Relaxed structures: amorphous SiO2/HfO2 with an oxide layer of 50% B and 50% C

Each slab has the added oxide between SiO2 below and HfO2 above. Learned potentials melted, quenched and relaxed it. DFT then relaxed only its middle, for up to 12 steps.

A slab (B4C4Hf24O110Si24), relaxed in r2SCAN:
166
Lattice="10.5 0 0 0 10.5 0 0 0 30" pbc="T T F"
O 7.074 5.351 5.489
O 8.519 3.264 5.56
O 4.987 6.878 5.649
O 9.658 9.838 5.68
O 0.181 1.954 5.828
O 0.359 4.674 5.84
O 5.812 2.971 5.927
O 2.232 6.563 5.918
O 10.15 7.222 5.851
O 7.643 7.976 5.929
O 3.707 4.437 5.963
Si 6.57 6.749 6.139
Si 7.146 3.866 6.157
Si 9.993 3.36 6.251
Si 3.713 6.039 6.311
Si 0.732 6.16 6.42
Si 9.18 8.419 6.356
Si 0.029 0.477 6.48
O 3.584 1.677 6.572
Si 4.358 3.107 6.66
O 1.559 10.446 6.688
Si 2.772 0.63 7.53
O 6.54 6.491 7.727
O 7.267 3.893 7.782
O 9.779 0.637 7.924
O 9.819 3.483 7.862
O 3.912 6.239 7.915
O 0.684 6.24 8.05
O 9.44 8.628 7.975
O 3.672 9.899 8.132
O 4.418 3.445 8.231
Si 8.556 4.02 8.737
Si 5.299 6.483 8.739
O 2.139 1.494 8.758
Si 9.726 9.904 9
O 8.817 5.601 9.06
Si 10.315 6.194 9.41
O 5.237 7.985 9.365
Si 4.21 9.232 9.48
Si 4.462 3.861 9.787
O 5.361 5.245 9.824
O 0.586 10.17 9.889
O 8.451 9.965 9.995
O 8.432 3.117 10.075
Si 1.4 1.082 10.151
O 2.893 8.704 10.243
O 10.22 7.562 10.304
O 4.904 10.467 10.264
O 2.99 4.103 10.402
O 0.684 5.212 10.355
O 0.316 2.138 10.708
O 4.94 2.571 10.684
O 2.656 1.05 11.194
Si 4.289 1.166 11.19
Si 2.042 5.085 11.239
Si 9.345 2.525 11.294
O 2.922 6.425 11.49
Si 8.299 10.1 11.612
Si 2.848 8.024 11.706
O 8.656 1.175 11.939
Si 10.357 7.826 11.931
O 6.819 9.669 12.128
O 1.374 8.306 12.34
O 9.347 9.044 12.295
O 9.494 3.707 12.392
O 4.174 8.623 12.467
O 4.791 0.729 12.678
O 1.462 4.588 12.671
O 10.002 6.413 12.658
Si 5.358 9.707 12.847
Si 10.401 4.874 13.094
O 4.903 4.641 13.304
C 5.922 4.389 13.804
O 6.365 7.37 14.182
O 6.94 4.113 14.295
O 5.573 9.468 14.475
O 10.23 4.775 14.682
C 5.902 8.226 14.897
O 5.652 8.079 16.183
B 8.365 1.839 16.631
O 8.996 2.891 16.554
Hf 10.214 4.84 16.634
O 7.742 0.701 16.771
O 0.297 6.78 16.782
O 2.884 1.983 16.987
O 1.15 3.554 17.069
O 8.14 5.395 17.138
O 5.043 1.472 17.21
O 6.084 4.475 17.344
B 1.641 2.43 17.563
O 1.133 8.958 17.562
C 3.944 1.591 17.679
B 0.473 7.79 17.66
C 7.223 4.748 17.762
B 7.164 0.569 18.071
Hf 5.29 8.273 18.08
O 3.698 9.343 18.239
O 1.041 1.599 18.5
O 6.739 9.858 18.555
O 10.12 5.098 18.78
O 4.081 6.694 18.78
O 6.682 6.958 18.849
O 7.37 1.625 18.868
O 10.299 7.617 18.939
Hf 2.046 10.129 18.92
O 3.649 1.282 18.967
O 7.445 4.537 19.082
O 3.543 4 19.239
Hf 5.203 5.006 19.35
Hf 8.546 6.526 19.276
O 0.07 10.183 19.879
O 5.187 8.636 20.448
O 2.041 8.684 20.4
Hf 0.146 1.614 20.518
O 8.492 8.4 20.498
Hf 3.513 2.547 20.569
O 9.319 3.198 20.611
O 5.517 3.341 20.635
Hf 0.293 4.763 20.553
Hf 3.585 7.359 20.608
Hf 7.335 2.455 20.653
O 1.534 3.233 20.694
Hf 6.854 9.602 20.678
Hf 0.02 8.457 20.773
O 2.056 0.859 21.049
O 5.82 0.793 21.105
O 8.662 0.773 21.147
O 5.071 5.971 21.107
O 9.15 5.96 21.09
O 1.802 6.102 21.084
O 0.148 2.123 22.73
O 3.645 2.123 22.727
O 7.15 2.12 22.727
O 0.151 7.371 22.724
O 3.645 7.374 22.729
O 7.15 7.37 22.724
O 0.149 4.843 22.926
O 3.648 4.844 22.924
O 7.148 4.843 22.917
O 0.148 10.094 22.921
O 3.647 10.096 22.926
O 7.149 10.092 22.92
Hf 1.897 0.71 23.213
Hf 5.399 0.708 23.21
Hf 8.899 0.71 23.211
Hf 1.899 5.96 23.213
Hf 5.398 5.958 23.209
Hf 8.899 5.957 23.207
Hf 0.148 3.372 24.317
Hf 3.648 3.372 24.313
Hf 7.148 3.372 24.31
Hf 0.147 8.621 24.311
Hf 3.647 8.622 24.314
Hf 7.149 8.62 24.31
O 1.898 2.077 24.688
O 5.398 2.075 24.682
O 8.899 2.077 24.687
O 1.899 4.52 24.74
O 5.399 4.517 24.735
O 8.895 4.52 24.737
O 1.896 7.327 24.687
O 5.4 7.325 24.683
O 8.899 7.326 24.68
O 1.895 9.77 24.738
O 5.399 9.767 24.737
O 8.897 9.768 24.738

A slab (B4C4Hf24O110Si24), relaxed in r2SCAN:
166
Lattice="10.5 0 0 0 10.5 0 0 0 29" pbc="T T F"
O 1.726 0.815 5.049
O 8.563 4.352 5.103
O 4.494 1.259 5.248
O 8.873 7.211 5.183
O 9.904 9.843 5.171
O 7.326 1.817 5.373
O 9.898 2.016 5.408
O 2.766 3.223 5.431
Si 0.227 0.651 5.712
Si 2.967 1.622 5.742
O 5.592 3.574 5.655
O 6.58 5.995 5.712
Si 8.563 2.838 5.789
Si 8.208 5.837 5.759
Si 5.797 2.002 5.916
O 1.761 5.754 5.935
Si 9.53 8.482 5.998
Si 2.728 4.519 6.384
Si 5.654 4.928 6.52
O 4.114 5.325 6.646
O 0.451 7.987 6.552
Si 1.43 6.865 7.086
O 8.553 8.902 7.212
O 0.432 0.506 7.327
O 2.876 1.287 7.336
O 8.64 5.703 7.33
O 8.455 3.114 7.402
O 5.712 1.647 7.487
O 2.737 7.598 7.717
O 2.188 3.916 7.8
O 6.353 4.644 7.966
Si 7.969 4.474 8.177
Si 1.719 0.686 8.311
O 0.811 6.047 8.338
O 6.681 10.021 8.629
Si 8.082 9.222 8.709
Si 5.951 0.934 8.892
Si 1.637 4.823 9.006
O 2.184 9.788 8.957
Si 2.784 8.323 9.167
O 7.925 7.833 9.534
O 1.391 1.598 9.608
O 9.095 10.177 9.574
O 8.362 4.495 9.718
O 4.315 8.248 9.714
O 4.609 0.647 9.769
O 6.845 1.939 9.792
O 2.907 5.32 9.912
O 0.597 4.143 10.006
O 1.903 7.631 10.38
Si 1.386 1.369 11.225
Si 2.549 6.332 11.151
Si 7.798 7.71 11.154
Si 9.207 10.341 11.199
Si 8.268 4.65 11.325
Si 4.716 8.142 11.296
Si 4.369 0.559 11.387
Si 6.965 1.992 11.412
O 0.229 0.274 11.582
Si 0.631 4.189 11.625
O 6.267 7.951 11.55
O 2.869 1.005 11.722
O 8.054 6.208 11.656
O 8.211 1.005 11.776
O 7.194 3.542 11.847
O 8.749 8.882 11.787
O 3.857 6.896 11.928
O 5.563 1.452 12.049
O 4.386 9.558 11.981
O 1.145 2.735 12.067
O 9.623 4.308 12.124
O 1.539 5.471 12.098
O 9.148 7.741 14.455
O 6.038 6.748 14.568
O 4.032 2.608 14.77
O 7.69 9.709 14.76
B 8.34 8.62 15.162
O 5.81 0.292 15.337
C 5.586 7.355 15.449
O 0.185 9.935 15.37
C 6.985 0.162 15.539
C 3.525 1.901 15.518
B 9.291 7.099 15.677
C 0.111 0.503 15.82
O 10.051 6.095 16.052
O 7.763 0.82 16.328
O 2.959 1.18 16.255
O 0.052 1.575 16.261
O 5.154 7.973 16.331
O 2.852 5.127 16.407
O 8.352 7.948 16.431
B 2.574 6.362 16.458
O 2.327 7.605 16.575
B 10.182 5.349 17.258
O 9.445 4.205 17.412
O 0.829 5.617 18.063
O 4.036 2.846 18.233
O 6.649 9.809 18.336
O 9.147 9.823 18.322
O 1.448 10.001 18.348
O 3.958 9.988 18.282
Hf 7.841 0.965 18.4
O 1.504 2.839 18.382
O 6.983 2.909 18.378
O 6.582 6.342 18.38
O 9.097 6.469 18.428
Hf 2.777 4.505 18.532
Hf 2.807 8.358 18.529
O 3.576 6.425 18.562
Hf 2.794 1.178 18.679
Hf 7.901 4.751 18.677
Hf 7.976 8.161 18.701
O 9.479 1.414 19.572
Hf 5.421 2.881 19.811
Hf 0.057 9.951 19.771
Hf 0.194 2.974 19.881
Hf 0.047 6.376 19.888
Hf 5.204 6.394 19.87
Hf 5.329 9.911 19.863
O 4.229 4.56 20.03
O 4.203 1.181 20.144
O 9.407 4.562 20.09
O 1.464 8.019 20.078
O 4.195 8.225 20.079
O 6.758 1.089 20.233
O 9.454 8.178 20.157
O 1.462 1.149 20.328
O 6.7 4.627 20.349
O 1.532 4.691 20.303
O 6.716 8.137 20.322
O 0.344 2.885 21.96
O 5.594 2.885 21.966
O 0.342 6.386 21.961
O 5.592 6.387 21.966
O 0.342 9.884 21.961
O 5.591 9.886 21.967
O 2.873 2.886 22.159
O 8.121 2.886 22.163
O 2.871 6.385 22.16
O 8.119 6.388 22.164
O 2.87 9.886 22.16
O 8.119 9.886 22.163
Hf 1.759 1.136 22.444
Hf 1.76 4.634 22.444
Hf 7.01 4.636 22.45
Hf 1.758 8.135 22.444
Hf 7.008 1.137 22.451
Hf 7.006 8.137 22.453
Hf 4.345 2.884 23.55
Hf 9.597 2.885 23.548
Hf 9.595 6.386 23.547
Hf 9.595 9.885 23.547
Hf 4.343 6.384 23.55
Hf 4.342 9.885 23.551
O 0.39 1.136 23.915
O 5.639 1.135 23.923
O 0.391 4.633 23.915
O 5.639 4.635 23.92
O 0.39 8.136 23.918
O 5.638 8.135 23.925
O 3.197 1.136 23.973
O 8.45 1.137 23.976
O 3.199 4.635 23.974
O 8.451 4.638 23.975
O 3.197 8.135 23.972
O 8.45 8.138 23.976

A slab (B4C4Hf24O110Si24), relaxed in r2SCAN:
166
Lattice="10.5 0 0 0 10.5 0 0 0 29" pbc="T T F"
O 9.453 1.031 5.072
O 2.692 1.472 5.085
O 0.976 9.902 5.064
O 3.265 4.152 5.307
O 4.354 6.725 5.33
O 9.105 8.671 5.271
O 3.424 9.337 5.257
O 8.498 3.562 5.454
Si 9.963 10.041 5.584
O 0.69 3.065 5.702
O 5.934 4.643 5.742
Si 2.359 10.477 5.679
Si 2.338 2.895 5.835
O 8.193 6.123 5.798
Si 9.647 2.476 5.867
Si 4.397 5.188 5.945
Si 4.208 8.184 6.077
Si 7.524 4.675 6.182
Si 8.807 7.499 6.404
O 5.645 8.907 6.356
O 9.979 10.101 7.206
O 2.252 0.192 7.311
O 10.143 7.243 7.267
O 9.347 2.107 7.43
O 2.799 2.696 7.391
O 3.351 7.867 7.43
O 3.961 5.355 7.513
O 7.769 8.031 7.511
Si 6.704 9.219 7.541
O 7.481 0.161 7.558
O 7.533 4.379 7.769
Si 9.003 0.622 7.987
Si 2.952 1.328 8.256
Si 3.072 6.487 8.266
O 1.5 6.109 8.399
O 4.458 0.77 8.52
Si 0.232 7.067 8.753
O 5.973 9.135 8.964
Si 7.668 4.04 9.338
O 9.381 0.514 9.526
O 9.274 3.935 9.637
O 0.767 8.366 9.599
Si 5.019 10.242 9.642
O 2.355 1.623 9.74
O 9.566 6.502 9.748
O 7.165 2.553 9.806
O 3.531 6.722 9.778
O 6.765 5.179 10.103
O 3.845 9.386 10.311
O 1.412 3.898 10.597
O 5.775 0.557 10.776
Si 2.538 2.748 10.916
Si 10.313 3.755 10.864
Si 3.762 7.876 10.881
O 4.039 3.397 10.965
Si 9.663 0.75 11.094
Si 6.877 1.649 11.148
Si 0.836 8.59 11.225
O 10.198 2.241 11.434
Si 6.314 6.108 11.403
Si 9.331 6.441 11.37
O 5.255 7.374 11.382
O 0.23 10.096 11.564
O 8.159 0.808 11.732
O 2.33 8.094 11.714
O 7.79 6.691 11.826
O 9.861 4.969 11.873
O 10.281 7.596 11.997
O 6.301 2.652 12.265
Si 4.978 3.596 12.315
O 2.307 2.067 12.381
O 5.567 5.096 12.428
O 4.846 0.566 13.639
B 2.97 2.344 13.562
O 4.02 3.231 13.566
O 4.523 8.796 13.865
O 8.358 4.913 14.189
O 7.969 9.449 14.251
C 4.707 10.072 14.252
C 9.469 4.605 14.514
O 2.543 1.716 14.679
O 1.739 7.365 14.745
O 0.076 4.309 14.881
C 8.644 10.025 14.966
C 0.692 7.297 15.211
B 4.593 8.451 15.26
O 4.745 9.877 15.623
O 9.363 0.141 15.655
O 10.106 7.242 15.661
O 6.082 3.718 15.932
O 4.56 7.366 15.914
B 2.903 2.104 15.986
B 7.272 3.372 16.14
O 3.327 3.35 16.216
O 8.448 2.957 16.459
O 2.819 1.217 17.086
Hf 4.588 3.932 17.613
O 0.19 1.932 17.749
O 8.57 5.52 17.716
O 3.33 5.565 17.715
O 0.555 8.902 17.734
O 8.569 8.881 17.713
O 5.456 1.913 17.805
O 0.552 5.44 17.763
O 5.834 5.599 17.758
O 3.255 8.905 17.759
O 5.78 9.003 17.812
Hf 9.841 0.034 17.972
Hf 4.402 0.087 17.982
Hf 9.762 3.823 17.986
Hf 4.484 7.227 18.022
Hf 9.713 7.188 18.126
O 8.179 0.489 19.009
O 2.994 3.481 19.049
Hf 1.778 1.914 19.165
O 8.207 3.521 19.215
Hf 1.97 5.386 19.203
Hf 7.13 5.479 19.237
Hf 7.127 8.977 19.227
Hf 6.806 1.989 19.308
Hf 1.919 8.89 19.265
O 3.001 0.268 19.478
O 3.009 7.173 19.557
O 8.275 7.217 19.554
O 0.418 0.136 19.675
O 5.699 0.18 19.723
O 0.486 3.682 19.685
O 5.708 3.782 19.666
O 0.484 7.197 19.706
O 5.771 7.239 19.711
O 1.62 1.954 21.364
O 6.871 1.954 21.366
O 1.62 5.448 21.362
O 6.869 5.45 21.367
O 1.619 8.953 21.36
O 6.868 8.951 21.365
O 4.342 1.949 21.554
O 9.592 1.957 21.56
O 4.342 5.446 21.559
O 9.59 5.452 21.558
O 4.34 8.947 21.556
O 9.591 8.953 21.56
Hf 0.206 0.204 21.846
Hf 5.457 0.199 21.847
Hf 0.21 3.704 21.848
Hf 5.46 3.698 21.847
Hf 0.205 7.202 21.844
Hf 5.456 7.198 21.848
Hf 2.874 1.948 22.948
Hf 2.871 5.446 22.948
Hf 2.869 8.947 22.945
Hf 8.123 1.953 22.951
Hf 8.122 5.45 22.951
Hf 8.119 8.951 22.95
O 1.576 0.199 23.319
O 6.826 0.202 23.322
O 1.579 3.702 23.323
O 6.828 3.702 23.324
O 1.575 7.203 23.315
O 6.824 7.205 23.322
O 4.018 0.198 23.369
O 9.268 0.203 23.372
O 4.021 3.695 23.373
O 9.271 3.704 23.377
O 4.016 7.196 23.371
O 9.267 7.2 23.373

A slab (B4C4Hf24O110Si24), relaxed in r2SCAN:
166
Lattice="10.5 0 0 0 10.5 0 0 0 30" pbc="T T F"
O 9.097 1.572 5.481
O 8.231 4.339 5.57
O 7.171 6.848 5.571
O 8.261 9.441 5.627
O 0.413 10.182 5.87
Si 9.341 0.075 6.132
O 5.529 4.785 6.242
O 3.192 10.084 6.222
Si 8.939 3.014 6.273
Si 7.1 5.345 6.252
Si 7.196 8.347 6.259
O 5.653 8.899 6.277
O 5.599 0.946 6.455
O 2.897 3.779 6.694
O 10.487 3.394 6.784
Si 4.717 10.113 6.842
Si 1.708 10.411 6.854
O 1.726 1.472 7.293
O 7.702 2.66 7.297
Si 4.393 4.19 7.3
Si 1.526 3.075 7.358
Si 6.295 1.896 7.594
O 9.164 0.213 7.75
O 7.541 5.536 7.811
O 7.702 8.119 7.788
O 5.116 2.912 7.996
O 1.435 9.415 8.11
O 4.138 5.215 8.533
O 4.487 10.1 8.451
O 6.744 0.899 8.785
Si 7.386 6.855 8.755
O 1.603 3.578 8.891
Si 8.28 0.438 9.07
O 5.848 6.997 9.254
Si 1.54 9.405 9.725
Si 4.817 5.882 9.856
O 8.111 9.562 9.947
O 8.38 6.657 9.997
Si 4.369 10.237 10.046
O 0.914 7.988 10.129
O 8.764 1.526 10.179
O 0.795 0.238 10.273
Si 1.426 3.93 10.43
O 3.013 9.43 10.391
O 4.187 1.286 10.48
O 0.92 5.424 10.73
O 3.763 6.73 10.743
O 5.577 9.507 10.81
O 5.479 4.83 10.945
O 0.41 2.848 11.047
O 2.889 3.591 11.027
Si 7.125 9.471 11.249
Si 0.814 6.929 11.332
Si 0.751 1.316 11.492
Si 3.482 2.173 11.636
Si 8.44 6.867 11.606
Si 8.542 1.419 11.809
O 7.4 8.052 11.99
O 9.924 7.271 12.051
O 7.455 0.271 12.152
O 2.19 1.38 12.226
O 8.227 5.463 12.335
Si 3.49 6.826 12.343
O 9.984 0.943 12.413
O 8.084 2.844 12.378
Si 5.041 4.365 12.483
O 1.925 7.124 12.489
O 4.578 2.82 12.618
O 3.958 5.445 13.023
O 4.307 8.009 13.116
Si 7.822 4.189 13.196
O 4.322 0.028 13.321
B 4.289 9.313 13.252
O 6.274 4.411 13.526
O 8.672 4.16 14.596
O 8.744 1.195 14.799
C 9.701 0.559 15.024
O 5.96 1.743 15.213
O 0.185 10.47 15.191
B 9.059 3.574 15.682
O 6.612 6.713 15.687
O 1.178 7.571 15.75
C 5.162 2.263 15.881
C 5.558 6.536 16.125
C 0.249 7.051 16.191
O 4.362 2.847 16.524
O 4.478 6.334 16.519
O 9.793 6.484 16.568
O 9.504 3.087 16.719
O 8.378 9.785 16.818
O 5.854 9.771 16.916
B 7.11 9.765 16.855
O 2.899 10.318 17.246
B 1.993 0.635 17.79
O 0.671 0.418 18.242
O 2.42 1.831 18.379
O 8.121 4.73 18.619
O 2.996 7.992 18.643
Hf 4.306 9.667 18.644
O 8.438 1.204 18.725
O 5.38 4.603 18.715
O 2.903 4.656 18.682
O 5.466 7.921 18.699
O 8.211 8.035 18.712
O 0.193 8.069 18.709
O 5.238 1.198 18.774
O 0.13 4.691 18.768
Hf 9.358 9.769 18.867
Hf 9.254 3.067 18.959
Hf 4.098 2.961 19.081
Hf 4.085 6.324 19.096
Hf 9.37 6.382 19.127
Hf 1.594 8.197 20.14
O 2.741 10.031 20.097
Hf 1.513 1.143 20.227
Hf 6.776 1.127 20.166
Hf 1.54 4.636 20.201
Hf 6.74 4.658 20.211
Hf 6.791 8.115 20.217
O 7.913 9.884 20.338
O 7.863 2.939 20.424
O 0.101 2.751 20.496
O 2.642 6.387 20.522
O 5.414 9.815 20.547
O 2.701 2.874 20.581
O 7.919 6.354 20.557
O 0.146 9.941 20.608
O 5.385 2.907 20.683
O 5.367 6.338 20.691
O 0.146 6.397 20.689
O 1.275 1.123 22.314
O 6.527 1.13 22.32
O 1.277 4.626 22.315
O 6.527 4.62 22.32
O 1.277 8.124 22.319
O 6.526 8.124 22.319
O 3.999 1.126 22.509
O 9.248 1.124 22.509
O 3.999 4.624 22.513
O 9.249 4.626 22.511
O 4 8.124 22.514
O 9.248 8.125 22.513
Hf 5.117 2.875 22.805
Hf 10.364 2.875 22.795
Hf 5.114 6.373 22.803
Hf 10.365 6.376 22.801
Hf 5.114 9.876 22.801
Hf 10.364 9.875 22.799
Hf 2.527 1.123 23.899
Hf 7.78 1.124 23.904
Hf 2.527 4.622 23.901
Hf 7.78 4.623 23.904
Hf 2.529 8.123 23.902
Hf 7.779 8.124 23.903
O 1.234 2.875 24.269
O 3.675 2.872 24.327
O 6.484 2.877 24.283
O 8.928 2.873 24.324
O 1.234 6.375 24.276
O 3.675 6.373 24.327
O 6.484 6.376 24.276
O 8.926 6.374 24.327
O 1.234 9.879 24.274
O 3.675 9.874 24.325
O 6.484 9.878 24.274
O 8.926 9.875 24.327

A slab (B4C4Hf24O110Si24), relaxed in r2SCAN:
166
Lattice="10.5 0 0 0 10.5 0 0 0 30" pbc="T T F"
O 8.393 4.509 5.409
O 8.244 7.063 5.399
O 7.973 9.884 5.484
O 0.347 5.81 5.62
O 7.394 2.097 5.751
O 5.726 4.216 5.884
O 3.001 4.612 5.913
Si 9.213 5.822 5.935
O 9.852 1.128 6.087
Si 7.237 3.66 6.188
Si 8.273 8.459 6.24
Si 8.248 0.815 6.26
O 0.649 3.451 6.331
Si 1.443 4.853 6.423
O 4.195 2.248 6.52
Si 4.308 3.884 6.607
O 9.821 8.393 6.677
Si 0.405 1.994 6.967
O 1.873 1.411 7.218
O 1.326 9.439 7.487
Si 3.43 1.327 7.608
O 9.158 5.789 7.562
O 7.431 8.527 7.656
O 3.8 10.243 7.712
O 7.784 0.582 7.813
O 7.485 3.846 7.8
O 1.698 5.361 7.954
Si 0.031 8.687 8.08
O 4.382 4.26 8.211
O 3.086 7.684 8.274
Si 2.68 9.255 8.335
O 10.147 2.132 8.363
Si 8.338 4.94 8.658
Si 7.905 9.722 8.694
Si 1.965 6.646 8.893
O 0.535 7.417 8.95
O 9.495 9.501 9.024
O 3.798 1.893 9.08
Si 4.183 3.383 9.541
O 9.435 4.2 9.647
O 7.435 5.822 9.698
Si 9.794 2.622 9.845
O 2.507 9.51 9.923
O 7.17 10.105 10.113
O 8.405 1.926 10.242
O 5.619 3.455 10.229
O 2.452 6.293 10.358
O 3.082 3.784 10.648
O 0.469 2.107 10.857
Si 7.579 0.874 11.113
Si 7.154 5.974 11.3
Si 2.894 9.414 11.49
O 5.776 6.844 11.576
Si 5.97 3.28 11.79
O 4.492 9.196 11.79
O 6.444 1.732 11.902
Si 2.009 6.5 11.889
O 2.402 0.367 11.987
O 7.001 4.519 12.043
O 0.459 5.968 11.975
O 8.329 6.877 11.979
Si 1.239 1.504 12.176
O 2.187 8.093 12.194
O 8.479 0.345 12.305
Si 3.127 3.842 12.281
Si 5.462 8.128 12.533
O 4.644 3.444 12.722
O 2.836 5.385 12.74
O 2.02 2.783 12.829
B 9.606 10.348 12.842
O 9.738 4.422 13.025
O 0.168 0.676 13.08
C 10.362 5.441 13.057
O 6.872 8.716 13.073
O 9.597 9.005 13.136
Si 8.327 7.976 13.187
O 4.633 7.575 13.86
O 0.082 6.191 14.137
O 8.467 7.197 14.605
B 9.593 6.572 15.078
C 4.447 8.026 15.093
O 2.122 0.631 15.199
O 7.422 2.033 15.276
C 7.37 3.204 15.296
O 7.294 4.347 15.291
O 4.978 9.074 15.495
C 3.071 1.413 15.564
O 4.263 1.055 15.76
O 2.761 2.674 15.751
O 3.695 7.311 15.817
O 9.525 10.371 16.232
O 9.852 6.398 16.357
O 4.007 4.542 16.559
B 3.359 3.415 16.839
Hf 0.896 10.401 16.774
Hf 8.127 0.818 17.274
O 9.236 2.483 17.316
Hf 4.851 10.232 17.374
O 2.805 0.013 17.645
Hf 3.981 6.269 17.586
O 6.746 9.348 17.62
O 0.784 8.687 17.683
O 6.147 1.29 17.77
O 1.973 6.015 17.923
B 10.396 2.621 17.992
O 5.966 6.252 18.05
O 3.074 2.939 18.092
Hf 0.152 6.939 18.056
O 0.703 1.42 18.164
O 0.377 3.789 18.472
O 4.44 8.321 18.593
O 8.768 7.178 18.938
Hf 6.864 7.864 18.952
O 8.318 0.66 19.18
Hf 2.597 1.275 19.267
O 7.773 4.606 19.334
O 3.916 5.071 19.291
O 4.471 0.416 19.433
Hf 1.933 4.582 19.515
Hf 5.838 4.833 19.836
Hf 6.487 0.984 19.864
O 0.475 5.974 20.035
O 6.112 2.89 20.418
Hf 9.004 5.539 20.444
Hf 3.813 8.803 20.449
O 2.134 10.113 20.428
O 1.94 2.789 20.54
O 6.16 6.681 20.511
O 6.408 9.593 20.618
O 2.763 7.221 20.72
O 8.4 7.073 21.579
O 0.11 8.35 21.745
O 10.006 4.27 21.822
O 4.925 4.703 22.015
O 7.556 1.322 22.124
O 7.453 4.769 22.134
O 4.993 8.173 22.139
Hf 0.85 10.233 22.089
O 4.943 1.324 22.175
O 10.263 1.426 22.153
Hf 1.501 6.792 22.341
O 2.171 4.796 22.358
Hf 6.433 3.05 22.511
Hf 6.539 6.583 22.541
Hf 1.101 2.994 22.618
O 2.243 1.137 22.682
O 2.265 8.741 22.888
Hf 6.34 10.263 22.853
Hf 9.114 8.005 23.212
O 7.138 8.531 23.342
Hf 9.025 4.697 23.536
O 10.418 6.429 23.548
Hf 8.893 1.383 23.689
Hf 3.719 4.799 23.66
O 9.853 9.904 23.651
Hf 3.818 1.519 23.821
Hf 3.959 8.146 23.797
O 7.787 3.136 24.019
O 7.988 6.371 24.038
O 5.066 3.12 24.051
O 5.144 6.411 24.06
O 2.689 6.554 24.102
O 2.588 3.129 24.223
O 10.262 3.053 24.17
O 4.52 10.101 24.246
O 7.277 0.44 24.428

A slab (B4C4Hf24O110Si24), relaxed in r2SCAN:
166
Lattice="10.5 0 0 0 10.5 0 0 0 30" pbc="T T F"
O 4.413 2.258 5.482
O 3.94 5.146 5.532
O 2.058 3.404 5.671
O 4.41 7.723 5.787
O 2.868 0.084 5.943
O 1.858 6.798 5.942
O 5.436 10.142 5.874
Si 3.628 3.621 6.016
O 9.622 7.086 5.99
O 7.02 7.79 6.148
Si 4.308 0.776 6.231
O 0.536 1.276 6.18
Si 3.434 6.524 6.268
Si 5.616 8.594 6.437
O 0.703 9.109 6.361
O 10.113 3.799 6.512
Si 0.883 2.815 6.6
O 7.891 5.193 6.621
Si 0.564 7.515 6.618
Si 8.194 6.815 6.742
Si 1.424 10.497 6.679
O 8.135 2.381 7.333
Si 8.693 3.921 7.285
O 3.928 3.719 7.605
O 4.317 1.161 7.823
O 3.536 6.479 7.878
O 1.507 2.741 8.117
O 5.439 8.671 8.054
O 0.491 7.145 8.215
O 1.609 0.13 8.301
O 8.406 7.182 8.322
O 6.822 0.281 8.351
Si 7.302 1.797 8.617
Si 4.563 2.6 8.56
O 6.127 2.892 8.657
O 8.848 4.271 8.846
Si 1.221 1.483 9.104
Si 6.03 9.64 9.205
O 10.136 1.564 9.304
Si 9.74 7.282 9.261
Si 3.659 6.543 9.459
O 5.235 6.566 9.939
O 9.836 8.734 9.973
O 4.095 2.654 10.079
O 2.773 7.761 10.115
O 7.82 1.709 10.164
O 3.043 5.208 10.157
O 7.074 8.934 10.218
O 4.816 10.152 10.174
Si 8.821 4.685 10.397
O 9.689 6.09 10.402
O 1.868 1.58 10.586
Si 9.342 1.791 10.69
O 7.302 5.01 10.889
O 9.467 3.373 11.201
Si 6.034 5.967 11.246
Si 3.173 2.228 11.313
Si 9.967 9.342 11.479
O 9.854 0.49 11.562
Si 2.362 7.966 11.691
Si 3.276 5.1 11.764
Si 7.097 8.713 11.831
Si 4.559 10.127 11.79
O 0.902 8.683 11.975
O 4.876 5.193 12.094
O 6.599 7.203 12.131
O 3.932 1.087 12.197
O 2.81 3.58 12.177
O 8.644 8.86 12.324
O 3.49 8.995 12.255
O 2.513 6.449 12.372
O 6.006 9.762 12.466
O 8.056 1.45 14.088
O 6.859 3.336 14.364
C 8.001 2.585 14.519
O 1.261 10.01 15.008
O 8.959 3.209 15.131
O 4.63 3.666 15.169
B 5.85 3.123 15.279
O 3.886 8.603 15.332
O 7.117 9.651 15.453
C 1.932 0.109 15.716
C 4.708 7.874 15.714
O 1.251 3.669 15.785
C 7.911 10.236 16.036
O 5.548 7.158 16.063
O 6.181 2.249 16.32
Hf 3.055 4.082 16.314
O 2.609 0.754 16.433
O 8.748 0.27 16.676
Hf 9.988 3.985 16.667
O 9.166 5.729 16.702
O 2.942 5.908 16.806
B 6.315 2.423 17.65
O 8.576 3.012 17.93
O 3.338 3.111 18.061
O 6.036 3.59 18.333
O 0.641 5.215 18.301
O 7.88 7.841 18.274
O 3.567 8.325 18.311
O 0.616 0.133 18.395
O 6.673 1.283 18.424
O 0.564 2.598 18.366
Hf 9.449 6.598 18.437
O 0.617 7.802 18.37
Hf 9.426 1.274 18.619
Hf 2.435 6.627 18.591
Hf 2.315 1.289 18.748
O 4.29 0.702 18.965
O 4.43 5.848 19.082
B 5.668 0.95 19.459
Hf 7.602 3.669 19.805
Hf 4.177 3.854 19.819
O 9.087 4.995 19.785
O 9.08 10.165 19.792
Hf 0.651 3.97 19.905
B 5.478 6.166 19.871
Hf 7.611 8.815 19.917
Hf 0.564 9.098 19.902
Hf 3.995 9.25 19.923
O 2.401 4.97 20.045
O 6.001 10.141 20.035
O 2.263 10.289 20.177
O 5.781 7.456 20.297
O 5.672 2.165 20.384
O 9.227 2.355 20.354
O 2.294 2.481 20.364
O 6.072 5.03 20.393
O 2.263 7.744 20.432
O 9.381 7.686 20.412
O 0.558 3.544 22.031
O 4.059 3.542 22.029
O 7.56 3.542 22.029
O 0.558 8.795 22.039
O 4.058 8.793 22.034
O 7.563 8.791 22.037
O 0.561 1.017 22.228
O 4.061 1.016 22.226
O 7.564 1.015 22.229
O 0.561 6.269 22.231
O 4.059 6.268 22.23
O 7.562 6.267 22.229
Hf 2.311 2.131 22.514
Hf 5.813 2.13 22.513
Hf 9.312 2.131 22.516
Hf 2.31 7.383 22.522
Hf 5.812 7.38 22.52
Hf 9.311 7.383 22.523
Hf 0.56 4.795 23.617
Hf 4.06 4.793 23.615
Hf 7.561 4.793 23.615
Hf 0.561 10.047 23.621
Hf 4.061 10.046 23.618
Hf 7.563 10.045 23.62
O 2.31 0.693 24.041
O 5.812 0.693 24.04
O 9.313 0.692 24.044
O 2.313 3.5 23.985
O 5.811 3.501 23.983
O 9.308 3.499 23.988
O 2.309 5.941 24.045
O 5.811 5.941 24.043
O 9.311 5.94 24.045
O 9.309 8.75 23.997
O 2.316 8.752 23.994
O 5.808 8.752 23.988
